Relaxed structures: Fm-3m CdF2(110) on P42/mnm ZnF2(100)

3 cells of CdF2(110) on 4 of ZnF2(100), with [1-1-2] along [001]; the film is strained by +0.5% and −4.9% in the plane and +2.6% along its normal. The learned potential PET-MAD placed the film on the substrate, for up to three pairs of terminations. DFT then relaxed up to 6 Å on each side of the interface, with the rest of the substrate held and the rest of the film rigid, and the same atoms of each slab alone.

The interface (30 Cd, 124 F and 32 Zn atoms), relaxed in r2SCAN+rVV10:
186
Lattice="6.264 0 0 0 9.3659 0 0 0 51.2" pbc="T T F"
F 3.129 1.724 6.826
F 6.261 1.724 6.826
F 3.129 6.408 6.826
F 6.261 6.408 6.826
Zn 1.564 2.306 7.8
Zn 4.696 2.306 7.8
Zn 1.564 6.989 7.8
Zn 4.696 6.989 7.8
F 3.131 3.37 8.676
F 6.263 3.37 8.676
F 3.131 8.053 8.676
F 6.263 8.053 8.676
F 1.568 0.973 9.29
F 4.699 0.973 9.29
F 1.568 5.656 9.29
F 4.699 5.656 9.29
Zn 0.001 0.006 10.175
Zn 3.133 0.006 10.175
Zn 0.001 4.689 10.175
Zn 3.133 4.689 10.175
F 1.568 3.748 11.078
F 4.7 3.748 11.078
F 1.568 8.43 11.078
F 4.7 8.43 11.078
F 0 1.41 11.613
F 3.132 1.41 11.613
F 0 6.093 11.613
F 3.132 6.093 11.613
Zn 1.566 2.341 12.519
Zn 4.698 2.341 12.519
Zn 1.566 7.024 12.519
Zn 4.698 7.024 12.519
F 0 3.265 13.443
F 3.132 3.265 13.443
F 0 7.948 13.443
F 3.132 7.948 13.443
F 1.566 0.923 13.937
F 4.698 0.923 13.937
F 1.566 5.606 13.937
F 4.698 5.606 13.937
Zn 0 0 14.861
Zn 3.132 0 14.861
Zn 0 4.683 14.861
Zn 3.132 4.683 14.861
F 1.566 3.76 15.784
F 4.698 3.76 15.784
F 1.566 8.443 15.784
F 4.698 8.443 15.784
F 0 1.418 16.279
F 3.132 1.418 16.279
F 0 6.101 16.279
F 3.132 6.101 16.279
Zn 1.566 2.341 17.202
Zn 4.698 2.341 17.202
Zn 1.566 7.024 17.202
Zn 4.698 7.024 17.202
F 0 3.265 18.126
F 3.132 3.265 18.126
F 0 7.948 18.126
F 3.132 7.948 18.126
F 1.566 0.923 18.62
F 4.698 0.923 18.62
F 1.566 5.606 18.62
F 4.698 5.606 18.62
Zn 0 0 19.544
Zn 3.132 0 19.544
Zn 0 4.683 19.544
Zn 3.132 4.683 19.544
F 1.585 3.735 20.415
F 4.674 3.742 20.415
F 4.704 8.411 20.437
F 1.567 8.41 20.451
F 3.126 1.392 21.014
F 6.261 1.409 20.96
F 0.035 6.036 21.033
F 3.116 6.065 21.011
Zn 1.532 2.38 21.86
Zn 4.692 2.377 21.854
Zn 4.713 7.019 21.877
Zn 1.589 6.99 21.958
F 6.228 3.469 22.554
F 3.151 8.078 22.692
F 0.033 8.034 22.755
F 3.102 3.223 22.878
F 1.524 0.988 23.332
F 4.846 1.086 23.377
F 4.673 5.865 23.429
F 1.538 5.872 23.645
Zn 3.202 0.078 24.045
Zn 6.181 4.871 24.026
Zn 0.125 9.332 24.257
F 1.093 3.346 24.839
Zn 3.005 3.408 24.866
F 4.848 3.727 25.088
F 1.718 8.413 25.138
F 4.783 8.636 25.098
F 3.062 1.488 25.475
F 0.066 5.663 26.145
Cd 1.969 6.624 26.473
F 0.241 0.973 26.59
F 2.56 4.436 26.627
Cd 0.093 3.472 26.797
Cd 4.313 0.429 26.963
F 3.705 7.678 27.199
F 4.572 2.512 27.559
F 0.925 7.52 28.315
Cd 0.931 0.475 28.724
F 2.987 1.014 28.737
F 1.073 2.813 28.678
Cd 3.154 3.656 28.741
F 5.379 4.601 28.673
Cd 5.073 6.77 28.726
F 2.963 5.864 28.835
F 5.187 9.042 28.912
F 4.068 2.825 30.633
Cd 6.18 3.64 30.645
Cd 4.045 0.492 30.713
F 6.201 1.345 30.679
F 2.006 4.37 30.711
F 6.153 6.019 30.67
Cd 1.982 6.722 30.66
F 4.075 7.535 30.702
F 1.882 8.992 30.668
Cd 0.934 0.498 32.621
F 3.046 1.29 32.619
F 0.91 2.831 32.62
Cd 3.022 3.62 32.621
F 5.134 4.412 32.619
F 2.998 5.953 32.62
Cd 5.11 6.742 32.621
F 0.958 7.534 32.619
F 5.086 9.075 32.62
Cd 4.066 0.498 34.571
F 6.178 1.29 34.569
F 4.042 2.831 34.571
Cd 6.154 3.62 34.571
F 2.002 4.412 34.569
F 6.13 5.953 34.571
Cd 1.978 6.742 34.571
F 4.09 7.534 34.569
F 1.954 9.075 34.571
Cd 0.934 0.498 36.522
F 3.046 1.29 36.519
F 0.91 2.831 36.521
Cd 3.022 3.62 36.522
F 5.134 4.412 36.519
F 2.998 5.953 36.521
Cd 5.11 6.742 36.522
F 0.958 7.534 36.519
F 5.086 9.075 36.521
Cd 4.066 0.498 38.472
F 6.178 1.29 38.47
F 4.042 2.831 38.471
Cd 6.154 3.62 38.472
F 2.002 4.412 38.47
F 6.13 5.953 38.471
Cd 1.978 6.742 38.472
F 4.09 7.534 38.47
F 1.954 9.075 38.471
Cd 0.935 0.498 40.386
F 3.05 1.289 40.418
F 0.908 2.831 40.419
Cd 3.023 3.62 40.386
F 5.138 4.411 40.418
F 2.996 5.953 40.419
Cd 5.111 6.742 40.386
F 0.962 7.533 40.418
F 5.084 9.075 40.419
F 6.17 1.302 42.315
F 4.055 2.814 42.315
F 1.994 4.424 42.315
F 6.143 5.936 42.315
F 4.082 7.546 42.315
F 1.967 9.058 42.315
Cd 4.069 0.497 42.437
Cd 6.157 3.619 42.437
Cd 1.981 6.741 42.437
Cd 0.942 0.503 44.158
Cd 3.03 3.625 44.158
Cd 5.118 6.747 44.158
F 3.016 1.327 44.339
F 0.958 2.8 44.344
F 5.104 4.449 44.339
F 3.046 5.922 44.344
F 0.928 7.571 44.339
F 5.134 9.044 44.344

The strained slab of Fm-3m CdF2(110) alone (30 Cd and 60 F atoms), relaxed in r2SCAN+rVV10:
90
Lattice="6.264 0 0 0 9.3659 0 0 0 30.72" pbc="T T F"
F 6.143 1.317 6.574
F 4.094 2.8 6.574
F 1.968 4.438 6.574
F 6.183 5.921 6.574
F 4.055 7.561 6.574
F 2.006 9.044 6.573
Cd 4.075 0.497 6.748
Cd 6.162 3.619 6.748
Cd 1.987 6.741 6.747
Cd 0.942 0.497 8.482
Cd 3.029 3.619 8.483
Cd 5.117 6.741 8.482
F 3.045 1.3 8.585
F 0.926 2.815 8.585
F 5.132 4.423 8.585
F 3.014 5.937 8.585
F 0.957 7.545 8.584
F 5.103 9.06 8.585
Cd 4.072 0.496 10.52
F 6.187 1.285 10.486
F 4.044 2.83 10.485
Cd 6.16 3.619 10.52
F 2.01 4.408 10.486
F 6.132 5.953 10.485
Cd 1.984 6.741 10.52
F 4.099 7.528 10.486
F 1.956 9.075 10.485
Cd 0.938 0.496 12.437
F 3.05 1.289 12.435
F 0.914 2.829 12.436
Cd 3.026 3.618 12.437
F 5.138 4.411 12.435
F 3.002 5.951 12.436
Cd 5.114 6.74 12.437
F 0.962 7.533 12.435
F 5.09 9.073 12.436
Cd 4.07 0.496 14.387
F 6.182 1.289 14.385
F 4.046 2.829 14.386
Cd 6.158 3.618 14.387
F 2.006 4.411 14.385
F 6.134 5.951 14.386
Cd 1.982 6.74 14.387
F 4.094 7.533 14.385
F 1.958 9.073 14.386
Cd 0.938 0.496 16.338
F 3.05 1.289 16.335
F 0.914 2.829 16.337
Cd 3.026 3.618 16.338
F 5.138 4.411 16.335
F 3.002 5.951 16.337
Cd 5.114 6.74 16.338
F 0.962 7.533 16.335
F 5.09 9.073 16.337
Cd 4.07 0.496 18.288
F 6.182 1.289 18.285
F 4.046 2.829 18.287
Cd 6.158 3.618 18.288
F 2.006 4.411 18.285
F 6.134 5.951 18.287
Cd 1.982 6.74 18.288
F 4.094 7.533 18.285
F 1.958 9.073 18.287
Cd 0.939 0.496 20.202
F 3.054 1.287 20.234
F 0.912 2.829 20.235
Cd 3.027 3.618 20.202
F 5.142 4.409 20.234
F 3 5.951 20.235
Cd 5.115 6.74 20.202
F 0.966 7.531 20.234
F 5.088 9.073 20.235
F 6.175 1.3 22.131
F 4.06 2.812 22.131
F 1.999 4.422 22.131
F 6.148 5.934 22.131
F 4.087 7.544 22.131
F 1.972 9.056 22.131
Cd 4.074 0.495 22.252
Cd 6.162 3.617 22.252
Cd 1.986 6.739 22.252
Cd 0.946 0.501 23.974
Cd 3.034 3.623 23.974
Cd 5.122 6.745 23.974
F 3.02 1.325 24.155
F 0.962 2.799 24.16
F 5.108 4.447 24.155
F 3.05 5.921 24.16
F 0.932 7.569 24.155
F 5.138 9.042 24.16
